Relaxed structures from a DFT study of an O vacancy near the interface of monoclinic HfO2(001) on amorphous SiO2

They can include metastable forms and reference structures, such as a clean host or a free molecule. Learned potentials proposed many of the starting structures, and made any amorphous part.

A periodic cell (Hf50O177Si39, charge +2), relaxed in r2SCAN:
266
Lattice="11.4649 0 0 0.1224 11.5557 0 0 0 26.6217" pbc="T T T"
O 10.469 1.805 0.128
O 0.486 4.058 0.078
O 2.879 8.61 0.101
O 7.917 8.775 0.076
O 3.425 11.289 0.092
O 1.151 6.715 0.189
O 6.18 4.134 0.308
O 2.751 2.277 0.507
O 9.605 5.325 0.473
O 0.588 9.298 0.522
O 7.452 0.21 0.635
Hf 5.677 11.369 0.692
O 5.44 6.985 0.763
Hf 3.532 6.758 0.975
Hf 9.987 9.005 0.969
Hf 0.763 2.223 1.243
Hf 7.777 4.472 1.26
Hf 9.111 0.771 1.423
Hf 4.744 3.176 1.406
Hf 0.121 5.577 1.585
Hf 2.405 10.079 1.561
Hf 6.816 7.962 1.675
O 1.19 0.303 1.784
O 8.312 2.668 1.829
O 3.617 4.873 1.763
O 5.85 9.703 1.887
O 10.62 7.343 1.991
O 5.481 1.431 2.381
O 10.129 10.676 2.397
O 7.745 6.152 2.472
O 0.91 3.766 2.56
O 3.292 8.343 2.579
O 8.606 8.663 2.716
O 10.813 1.737 2.761
O 6.292 4.008 2.833
O 1.683 6.266 2.807
O 3.863 10.957 2.783
O 3.546 2.841 3.24
O 10.31 5.106 3.217
O 8.145 0.552 3.305
O 1.247 9.728 3.281
O 5.892 7.574 3.504
Hf 7.147 2.288 3.704
Hf 2.626 4.609 3.7
Hf 9.493 6.97 3.709
Hf 0.344 11.552 3.663
Hf 4.845 9.344 3.756
Hf 3.98 1.043 4.038
Hf 1.778 7.926 4.134
Hf 8.671 10.291 4.102
Hf 10.863 3.352 4.165
Hf 6.32 5.683 4.179
O 1.942 0.78 4.426
O 8.859 3.044 4.516
O 4.322 5.394 4.483
O 6.658 10.036 4.464
O 11.228 7.559 4.564
O 5.871 1.314 5.054
O 1.318 3.638 5.117
O 8.225 5.934 5.123
O 10.554 10.551 5.055
O 3.654 8.249 5.168
O 11.158 1.474 5.354
O 6.603 3.784 5.395
O 2.065 6.086 5.419
O 8.952 8.395 5.373
O 4.38 10.726 5.361
O 3.603 2.05 5.92
O 1.373 8.985 5.926
O 8.291 11.3 5.942
O 10.506 4.401 5.965
O 5.963 6.596 6.064
Hf 1.602 1.749 6.293
Hf 8.486 4.071 6.346
Hf 10.859 8.641 6.337
Hf 6.29 10.978 6.302
Hf 3.934 6.371 6.379
Hf 9.914 0.427 6.714
Hf 5.323 2.759 6.724
Hf 3.116 9.664 6.746
Hf 0.782 5.077 6.787
Hf 7.705 7.363 6.785
O 8.98 2.25 7.134
O 4.362 4.539 7.143
O 6.721 9.14 7.111
O 2.161 11.465 7.069
O 11.332 6.876 7.239
O 6.226 1.066 7.677
O 1.668 3.371 7.738
O 10.897 10.295 7.658
O 8.588 5.673 7.78
O 4.015 7.977 7.776
O 0.119 1.311 7.97
O 7.026 3.648 7.996
O 9.362 8.217 8.037
O 4.792 10.544 7.958
O 2.455 5.944 8.052
O 8.842 0.106 8.539
O 2.016 9.322 8.52
O 4.293 2.449 8.574
O 11.17 4.733 8.636
O 6.676 7.064 8.686
Hf 7.929 1.898 8.898
Hf 5.681 8.836 8.948
Hf 1.116 11.141 8.888
Hf 3.334 4.232 8.977
Hf 10.259 6.545 9.056
Hf 4.725 0.616 9.304
Hf 0.194 2.919 9.377
Hf 7.114 5.236 9.413
Hf 2.505 7.582 9.447
Hf 9.394 9.854 9.354
O 2.732 0.265 9.725
O 7.406 9.559 9.747
O 5.1 4.943 9.839
O 9.664 2.484 9.86
O 0.542 7.141 9.939
O 11.276 10.155 10.22
O 6.613 0.869 10.274
O 2.057 3.199 10.355
O 8.974 5.448 10.425
O 4.432 7.77 10.4
O 7.356 3.332 10.534
O 0.496 1.033 10.572
O 5.157 10.263 10.554
O 2.83 5.637 10.653
O 9.706 7.963 10.736
O 4.344 1.635 11.125
O 2.123 8.893 11.125
O 8.985 10.976 11.158
O 11.283 3.924 11.268
O 6.723 6.167 11.474
Hf 2.346 1.257 11.565
Hf 9.248 3.674 11.564
Hf 4.724 5.984 11.59
Hf 7.082 10.479 11.622
Hf 0.134 8.301 11.715
Hf 10.655 0.007 11.81
Hf 6.16 2.239 11.785
Hf 3.845 9.53 11.919
Hf 1.579 4.625 12.045
Hf 8.43 7.038 12.285
O 5.05 3.927 12.439
O 7.558 8.78 12.401
O 3.03 11.2 12.436
O 1.472 6.936 12.61
O 9.678 1.713 12.735
O 11.048 9.883 12.746
O 7.238 0.702 12.908
O 2.59 2.95 12.942
O 4.02 7.791 13.037
O 7.631 3.119 13.059
O 9.391 4.965 13.085
O 0.645 0.677 13.208
O 10.469 7.131 13.207
O 5.49 10.588 13.151
O 3.323 5.446 13.284
Si 4.071 3.239 13.548
Si 8.307 1.749 13.587
Si 2.741 6.938 13.603
O 4.843 1.721 13.687
O 0.51 4.835 13.693
Si 10.611 5.631 13.926
Si 5.059 0.153 14.27
O 7.913 6.822 14.269
O 1.598 9.826 14.313
Si 0.757 11.257 14.479
O 4.201 3.788 15.053
O 2.355 7.425 15.118
O 10.729 10.932 15.124
O 3.931 11.189 15.114
O 8.339 1.696 15.226
O 6.144 0.364 15.495
O 10.398 5.468 15.541
Si 1.66 8.818 15.585
O 8.957 8.898 15.558
Si 8.089 7.53 15.659
O 1.423 0.408 15.75
Si 10.318 9.641 16.011
O 0.122 8.62 16.064
Si 7.047 1.488 16.173
O 6.546 7.862 16.25
Si 2.865 11.208 16.302
O 6.275 2.896 16.496
Si 4.885 3.713 16.474
O 2.504 9.66 16.711
O 8.638 6.619 16.925
O 5.013 5.342 16.971
Si 10.012 5.755 17.068
Si 5.753 7.135 17.384
O 3.372 0.473 17.549
O 3.786 3.146 17.502
O 9.981 10.149 17.517
O 7.469 0.9 17.674
O 4.197 7.454 17.667
O 11.177 6.646 17.776
O 2.203 5.723 17.923
O 9.876 4.481 18.118
Si 3.755 5.924 18.069
Si 3.215 1.871 18.335
O 1.679 2.114 18.729
Si 0.907 6.276 18.779
O 6.426 6.993 18.832
Si 7.362 0.078 19.003
O 11.19 0.297 19.023
Si 10.33 10.595 19.001
O 4.437 5.394 19.425
O 4.179 1.783 19.619
Si 10.539 4.209 19.613
O 1.356 7.569 19.619
O 8.806 11.041 19.597
Si 0.548 1.507 19.723
O 0.448 5.061 19.722
O 6.096 11.38 19.695
O 10.906 2.664 19.926
O 10.904 9.4 19.899
Si 5.849 6.005 20.021
O 7.081 5.013 20.274
O 1.985 9.992 20.402
Si 0.853 8.829 20.496
Si 4.909 0.774 20.622
O 9.581 4.712 20.798
O 1.305 0.924 21.046
O 6.003 1.611 21.44
O 5.37 6.633 21.422
O 3.908 11.488 21.418
Si 8.16 4.873 21.509
Si 2.29 11.159 21.503
O 0.632 8.432 22.041
O 5.173 4.038 22.063
O 7.732 3.495 22.273
Si 6.243 2.875 22.442
O 8.13 6.178 22.481
Si 4.976 5.572 22.612
O 1.785 10.584 22.941
O 3.491 5.735 23.135
Si 0.794 9.325 23.396
O 5.985 5.786 23.841
O 6.013 2.255 23.905
Si 7.368 6.599 23.893
O 10.817 9.835 23.875
O 7.057 8.149 24.186
O 10.085 0.679 24.327
O 11.15 2.966 24.443
O 1.731 4.497 24.408
O 8.295 10.331 24.456
O 3.489 1.384 24.605
Si 3.205 5.082 24.611
O 1.367 8.422 24.596
O 10.787 5.525 24.739
Si 9.811 10.723 24.779
Si 4.781 2.344 24.935
O 4.21 3.841 24.922
Si 0.314 4.312 25.086
O 8.222 6.02 25.125
Si 11.043 1.581 25.223
Si 7.259 9.37 25.27
O 1.085 1.03 25.654
O 3.425 6.149 25.736
Si 9.712 6.231 25.719
O 5.945 10.185 25.698
Si 2.709 1.054 25.996
O 10.155 7.745 25.962
Si 1.375 8.203 26.201
O 5.206 1.787 26.403
O 9.976 10.72 26.392

A periodic cell (Hf50O177Si39, charge +1, net moment 1 μB), relaxed in r2SCAN:
266
Lattice="11.4649 0 0 0.1224 11.5557 0 0 0 26.6217" pbc="T T T"
O 10.496 1.828 0.111
O 0.516 4.082 0.062
O 2.888 8.638 0.11
O 7.935 8.836 0.107
O 3.452 11.325 0.085
O 1.148 6.742 0.196
O 6.171 4.168 0.299
O 2.784 2.302 0.504
O 9.648 5.323 0.523
O 0.599 9.323 0.52
O 7.464 0.249 0.625
Hf 5.686 11.412 0.69
O 5.449 7.011 0.783
Hf 3.539 6.786 1.006
Hf 10.003 9.029 0.978
Hf 0.786 2.242 1.228
Hf 7.772 4.499 1.246
Hf 9.128 0.795 1.408
Hf 4.743 3.198 1.383
Hf 0.138 5.594 1.587
Hf 2.417 10.109 1.555
Hf 6.828 7.993 1.68
O 1.203 0.325 1.778
O 8.32 2.695 1.811
O 3.626 4.89 1.765
O 5.86 9.734 1.887
O 10.637 7.365 2.002
O 5.488 1.456 2.357
O 10.142 10.7 2.397
O 0.926 3.784 2.55
O 7.759 6.174 2.467
O 3.304 8.371 2.583
O 10.826 1.758 2.747
O 8.621 8.682 2.724
O 6.306 4.03 2.822
O 1.711 6.289 2.802
O 3.873 10.981 2.777
O 3.557 2.857 3.237
O 10.34 5.127 3.236
O 8.155 0.57 3.292
O 1.259 9.747 3.277
O 5.905 7.594 3.509
Hf 0.226 0.012 3.658
Hf 7.154 2.305 3.689
Hf 2.634 4.622 3.7
Hf 9.503 6.983 3.711
Hf 4.851 9.363 3.753
Hf 3.985 1.061 4.033
Hf 1.786 7.944 4.134
Hf 8.68 10.312 4.099
Hf 10.873 3.363 4.159
Hf 6.33 5.697 4.175
O 1.95 0.792 4.418
O 8.867 3.053 4.504
O 4.333 5.404 4.477
O 6.668 10.049 4.457
O 11.241 7.569 4.562
O 5.877 1.323 5.037
O 10.563 10.559 5.05
O 1.325 3.641 5.111
O 8.234 5.938 5.12
O 3.663 8.256 5.166
O 11.163 1.478 5.345
O 6.61 3.788 5.386
O 2.071 6.087 5.412
O 8.961 8.397 5.375
O 4.385 10.734 5.353
O 3.608 2.05 5.917
O 1.377 8.983 5.927
O 8.296 11.305 5.936
O 10.512 4.389 5.968
O 5.97 6.591 6.064
Hf 1.606 1.745 6.291
Hf 8.492 4.065 6.343
Hf 10.864 8.63 6.342
Hf 6.295 10.973 6.298
Hf 3.939 6.365 6.377
Hf 9.922 0.424 6.71
Hf 5.33 2.757 6.719
Hf 3.123 9.662 6.746
Hf 0.788 5.071 6.787
Hf 7.714 7.356 6.786
O 8.983 2.244 7.127
O 4.367 4.534 7.139
O 6.723 9.13 7.098
O 2.157 11.457 7.057
O 11.325 6.861 7.229
O 6.226 1.059 7.66
O 1.67 3.359 7.73
O 10.899 10.285 7.653
O 8.591 5.661 7.773
O 4.018 7.965 7.771
O 4.796 10.531 7.939
O 0.116 1.3 7.962
O 7.029 3.638 7.991
O 2.455 5.931 8.04
O 9.366 8.203 8.037
O 8.848 0.095 8.528
O 2.022 9.309 8.514
O 4.296 2.438 8.564
O 11.176 4.718 8.635
O 6.685 7.047 8.688
Hf 7.931 1.884 8.895
Hf 5.68 8.815 8.939
Hf 1.108 11.121 8.885
Hf 3.326 4.214 8.973
Hf 10.247 6.523 9.064
Hf 4.718 0.6 9.291
Hf 0.181 2.9 9.382
Hf 7.119 5.215 9.419
Hf 2.502 7.564 9.449
Hf 9.397 9.844 9.352
O 2.726 0.245 9.7
O 7.41 9.546 9.722
O 5.107 4.914 9.839
O 9.654 2.465 9.866
O 0.533 7.135 9.912
O 6.614 0.841 10.245
O 11.279 10.122 10.217
O 2.046 3.169 10.341
O 8.975 5.398 10.406
O 4.438 7.734 10.394
O 7.349 3.304 10.529
O 5.152 10.233 10.517
O 0.483 0.997 10.56
O 2.825 5.598 10.63
O 9.69 7.922 10.746
O 4.348 1.59 11.113
O 2.121 8.858 11.117
O 8.994 10.954 11.143
O 11.267 3.886 11.274
O 6.727 6.131 11.516
Hf 2.34 1.21 11.556
Hf 9.233 3.654 11.583
Hf 4.721 5.927 11.596
Hf 7.077 10.468 11.591
Hf 0.118 8.274 11.704
Hf 6.168 2.196 11.779
Hf 10.778 11.538 11.831
Hf 3.861 9.48 11.903
Hf 1.575 4.58 12.048
O 5.035 3.842 12.435
Hf 8.41 7.042 12.361
O 7.545 8.773 12.376
O 3.057 11.155 12.409
O 1.452 6.874 12.549
O 11.043 9.854 12.742
O 9.683 1.669 12.76
O 7.242 0.67 12.865
O 2.582 2.886 12.912
O 7.643 3.076 13.045
O 4.006 7.735 13.015
O 9.34 4.985 13.1
O 5.484 10.499 13.093
O 0.73 0.663 13.165
O 3.302 5.398 13.232
O 10.462 7.121 13.212
Si 4.069 3.109 13.539
Si 8.299 1.702 13.608
Si 2.717 6.879 13.552
O 4.821 1.59 13.691
O 0.473 4.802 13.679
Si 10.59 5.622 13.937
Si 5.096 0.019 14.268
O 1.655 9.79 14.26
O 7.905 6.983 14.386
Si 0.896 11.268 14.459
O 4.169 3.716 14.998
O 2.286 7.325 15.052
O 10.867 11.045 15.102
O 8.306 1.64 15.228
O 4.042 10.995 15.188
O 6.271 0.13 15.376
O 9.038 9.141 15.427
O 10.364 5.493 15.545
Si 1.626 8.732 15.501
O 1.606 0.347 15.726
Si 8.218 7.784 15.71
O 11.546 8.612 15.928
Si 10.405 9.774 15.988
Si 7.043 1.266 16.206
Si 2.936 11.009 16.342
O 6.082 2.56 16.468
Si 4.689 3.373 16.466
O 6.816 8.375 16.462
O 2.494 9.467 16.667
O 8.844 6.921 16.973
Si 10.128 5.902 17.079
O 3.471 2.626 17.185
O 4.868 4.816 17.163
O 4.516 7.348 17.335
O 10.186 10.207 17.511
O 7.485 0.66 17.627
O 3.321 0.079 17.734
O 11.437 6.66 17.671
Si 5.952 7.9 17.651
O 2.45 5.824 18.011
Si 4.033 5.895 17.997
O 9.906 4.678 18.165
Si 3.042 1.569 18.31
O 1.494 1.779 18.666
Si 1.097 6.326 18.773
Si 10.157 10.507 19.082
Si 7.415 0.36 19.241
O 6.395 7.794 19.162
O 10.861 0.297 19.365
O 4.671 5.856 19.47
O 8.6 10.703 19.526
O 4.003 1.781 19.579
Si 10.601 4.337 19.632
O 1.44 7.629 19.647
O 0.552 5.127 19.699
O 6.018 11.45 19.724
Si 0.392 1.472 19.813
O 10.922 2.786 19.935
O 10.838 9.283 19.89
Si 5.952 6.529 20.177
O 7.244 5.593 20.283
O 1.869 10.089 20.417
Si 0.816 8.852 20.496
Si 4.828 0.814 20.578
O 9.663 4.872 20.833
O 1.21 0.999 21.152
O 5.783 1.775 21.441
O 3.828 11.543 21.429
Si 8.223 5.074 21.497
Si 2.222 11.229 21.533
O 5.417 6.945 21.63
O 5.16 4.275 21.978
O 7.66 3.647 22.059
O 0.633 8.444 22.052
Si 6.172 3.049 22.336
O 8.227 6.228 22.649
Si 4.987 5.744 22.662
O 1.757 10.611 22.977
O 3.498 5.877 23.182
Si 0.79 9.334 23.4
O 6.022 2.49 23.85
O 5.997 5.808 23.913
O 10.807 9.816 23.908
Si 7.378 6.617 24.002
O 10.13 0.688 24.321
O 7.075 8.173 24.257
O 11.194 2.983 24.425
O 1.699 4.626 24.376
O 8.3 10.381 24.478
O 3.527 1.431 24.581
Si 3.185 5.163 24.619
O 1.373 8.43 24.602
O 10.722 5.517 24.751
Si 9.826 10.744 24.786
Si 4.802 2.429 24.896
O 4.145 3.893 24.94
Si 0.309 4.348 25.075
Si 11.082 1.601 25.209
O 8.167 6.037 25.288
Si 7.273 9.419 25.297
O 1.125 1.067 25.657
O 5.95 10.221 25.71
O 3.419 6.197 25.772
Si 9.702 6.238 25.773
Si 2.756 1.093 25.974
O 10.147 7.752 25.988
Si 1.389 8.225 26.202
O 5.234 1.833 26.357
O 9.988 10.752 26.403

A periodic cell (Hf50O177Si39), relaxed in r2SCAN:
266
Lattice="11.4649 0 0 0.1224 11.5557 0 0 0 26.6217" pbc="T T T"
O 0.544 4.063 0.047
O 10.488 1.822 0.102
O 2.878 8.625 0.079
O 7.936 8.815 0.115
O 3.443 11.299 0.082
O 1.173 6.717 0.194
O 6.137 4.14 0.29
O 2.776 2.274 0.495
O 9.662 5.273 0.549
O 0.584 9.296 0.503
O 7.449 0.239 0.609
O 5.456 6.999 0.749
Hf 5.676 11.386 0.669
Hf 3.545 6.763 0.937
Hf 9.991 9.003 0.976
Hf 0.776 2.219 1.22
Hf 7.745 4.484 1.228
Hf 9.115 0.778 1.399
Hf 4.712 3.172 1.364
Hf 2.401 10.081 1.544
Hf 0.136 5.57 1.584
O 3.603 4.884 1.743
Hf 6.817 7.977 1.681
O 1.187 0.301 1.772
O 8.301 2.682 1.798
O 5.848 9.719 1.885
O 10.635 7.346 2.004
O 5.463 1.436 2.345
O 10.123 10.681 2.396
O 0.908 3.76 2.541
O 7.745 6.154 2.457
O 3.284 8.343 2.559
O 10.809 1.737 2.739
O 8.61 8.659 2.724
O 6.289 4.015 2.815
O 1.676 6.262 2.824
O 3.846 10.956 2.775
O 3.535 2.842 3.22
O 10.333 5.112 3.241
O 8.132 0.552 3.278
O 1.24 9.726 3.269
O 5.881 7.571 3.496
Hf 7.136 2.291 3.68
Hf 2.617 4.608 3.697
Hf 9.493 6.963 3.712
Hf 4.829 9.345 3.744
Hf 0.331 11.55 3.654
Hf 3.965 1.046 4.022
Hf 1.767 7.924 4.128
Hf 8.661 10.297 4.096
Hf 10.854 3.346 4.156
Hf 6.313 5.679 4.171
O 1.929 0.783 4.408
O 8.846 3.033 4.504
O 4.315 5.381 4.476
O 6.647 10.026 4.454
O 11.222 7.55 4.569
O 5.856 1.313 5.025
O 10.541 10.548 5.045
O 1.304 3.632 5.101
O 8.215 5.924 5.114
O 3.64 8.245 5.155
O 11.143 1.465 5.341
O 4.364 10.722 5.343
O 6.593 3.779 5.388
O 2.057 6.074 5.422
O 8.944 8.383 5.378
O 3.587 2.044 5.903
O 1.355 8.968 5.921
O 8.271 11.3 5.924
O 10.491 4.374 5.966
O 5.95 6.587 6.053
Hf 1.583 1.736 6.289
Hf 8.472 4.053 6.35
Hf 10.844 8.614 6.348
Hf 6.27 10.961 6.293
Hf 3.92 6.355 6.38
Hf 9.895 0.415 6.711
Hf 5.306 2.75 6.716
Hf 3.097 9.653 6.741
Hf 0.764 5.06 6.792
Hf 7.693 7.344 6.788
O 2.124 11.444 7.04
O 8.963 2.236 7.138
O 4.358 4.534 7.147
O 6.705 9.123 7.097
O 11.308 6.853 7.243
O 10.87 10.275 7.647
O 6.2 1.05 7.654
O 1.644 3.35 7.718
O 8.565 5.653 7.768
O 3.993 7.956 7.763
O 4.77 10.524 7.924
O 0.087 1.291 7.956
O 7.009 3.627 8.004
O 9.342 8.191 8.043
O 2.435 5.916 8.053
O 8.813 0.081 8.521
O 4.268 2.437 8.543
O 1.998 9.3 8.512
O 11.144 4.706 8.633
O 6.656 7.034 8.688
Hf 7.904 1.874 8.912
Hf 5.654 8.809 8.936
Hf 1.076 11.114 8.883
Hf 3.311 4.212 8.987
Hf 10.215 6.512 9.084
Hf 4.69 0.601 9.282
Hf 0.144 2.893 9.383
Hf 7.093 5.207 9.439
Hf 9.371 9.832 9.361
Hf 2.474 7.555 9.46
O 2.692 0.267 9.664
O 7.382 9.535 9.725
O 9.621 2.434 9.891
O 5.084 4.899 9.874
O 0.51 7.102 9.935
O 11.248 10.123 10.213
O 6.576 0.846 10.253
O 2.007 3.182 10.317
O 8.955 5.359 10.392
O 4.413 7.739 10.39
O 0.447 0.992 10.55
O 5.118 10.236 10.491
O 7.318 3.298 10.552
O 2.814 5.605 10.656
O 9.667 7.912 10.754
O 4.306 1.628 11.073
O 2.087 8.839 11.112
O 8.959 10.967 11.136
O 11.235 3.865 11.281
Hf 2.301 1.225 11.534
O 6.706 6.133 11.549
Hf 9.195 3.636 11.612
Hf 4.698 5.926 11.644
Hf 7.044 10.476 11.586
Hf 0.087 8.262 11.723
Hf 6.114 2.205 11.801
Hf 10.737 11.549 11.844
Hf 3.838 9.467 11.882
Hf 1.536 4.599 12.053
O 3.01 11.146 12.335
Hf 8.373 7.06 12.447
O 7.508 8.79 12.391
O 4.997 3.869 12.501
O 1.435 6.889 12.593
O 10.995 9.853 12.727
O 9.618 1.645 12.835
O 7.183 0.672 12.878
O 2.53 2.908 12.873
O 3.992 7.722 13.001
O 5.435 10.509 13.041
O 0.707 0.697 13.135
O 7.593 3.071 13.077
O 9.314 4.971 13.107
O 10.45 7.101 13.218
O 3.267 5.406 13.297
O 4.751 1.603 13.612
Si 3.99 3.123 13.569
Si 2.699 6.904 13.602
Si 8.22 1.694 13.676
O 0.444 4.794 13.674
Si 10.56 5.602 13.958
Si 4.999 0.038 14.197
O 1.595 9.864 14.275
O 7.99 7.003 14.436
Si 0.86 11.347 14.464
O 3.905 10.995 15.032
O 3.936 3.549 15.084
O 2.295 7.443 15.079
O 10.823 11.119 15.07
O 6.1 0.192 15.348
O 8.146 1.634 15.302
O 9.021 9.203 15.434
Si 1.61 8.841 15.548
O 10.359 5.41 15.555
O 1.565 0.476 15.701
Si 8.252 7.807 15.796
O 11.533 8.712 15.983
Si 10.37 9.858 15.992
Si 6.83 1.295 16.255
Si 2.924 11.151 16.287
O 5.963 2.663 16.518
Si 4.62 3.608 16.537
O 6.895 8.229 16.555
O 2.448 9.641 16.699
O 4.845 5.19 16.813
O 9.092 7.035 16.987
Si 10.276 5.934 17.08
O 3.499 0.368 17.508
O 3.497 3.029 17.545
O 0.235 6.577 17.516
O 10.175 10.382 17.492
O 7.086 0.533 17.66
O 4.722 7.825 17.721
Si 4.318 6.255 17.941
Si 6.192 8.574 17.964
O 2.727 6.104 18.118
O 10.012 4.795 18.246
Si 3.092 1.699 18.358
O 1.514 1.614 18.676
Si 1.274 6.404 18.739
Si 6.935 10.815 18.688
Si 10.016 10.584 19.075
O 5.077 5.742 19.27
O 6.747 7.802 19.313
O 8.415 10.603 19.389
O 10.682 0.383 19.477
O 1.355 7.749 19.612
O 3.999 1.715 19.676
Si 10.756 4.424 19.673
O 0.718 5.204 19.677
Si 0.371 1.459 19.826
O 5.825 11.216 19.815
O 11.055 2.861 19.899
O 10.747 9.379 19.884
Si 6.231 6.489 20.106
O 7.465 5.49 20.342
O 1.803 10.165 20.444
Si 0.728 8.939 20.476
Si 4.82 0.731 20.652
O 9.865 4.851 20.964
O 1.158 1.029 21.203
O 5.905 1.645 21.426
O 5.534 6.807 21.545
O 3.66 0.016 21.569
Si 8.383 4.987 21.574
Si 2.176 11.267 21.589
O 5.249 4.147 21.934
O 0.552 8.492 22.03
O 7.774 3.552 22.111
Si 6.271 2.941 22.312
Si 5.068 5.637 22.564
O 8.335 6.126 22.753
O 1.696 10.623 23.022
O 3.57 5.777 23.088
Si 0.741 9.331 23.4
O 6.036 2.411 23.838
O 6.024 5.724 23.871
O 10.767 9.793 23.947
Si 7.394 6.534 24.029
O 10.102 0.68 24.331
O 1.704 4.666 24.345
O 7.098 8.098 24.279
O 11.24 2.957 24.412
Si 3.223 5.141 24.546
O 8.268 10.359 24.489
O 3.515 1.391 24.569
O 1.334 8.395 24.58
O 10.699 5.47 24.763
Si 9.79 10.739 24.799
Si 4.802 2.385 24.865
O 4.136 3.846 24.913
Si 0.333 4.334 25.06
Si 11.081 1.584 25.202
Si 7.263 9.366 25.296
O 8.132 5.974 25.37
O 1.114 1.031 25.661
O 3.458 6.188 25.697
O 5.934 10.161 25.713
Si 9.688 6.184 25.797
Si 2.748 1.064 25.963
O 10.132 7.7 26.005
Si 1.376 8.202 26.181
O 5.218 1.8 26.34
O 9.962 10.744 26.417
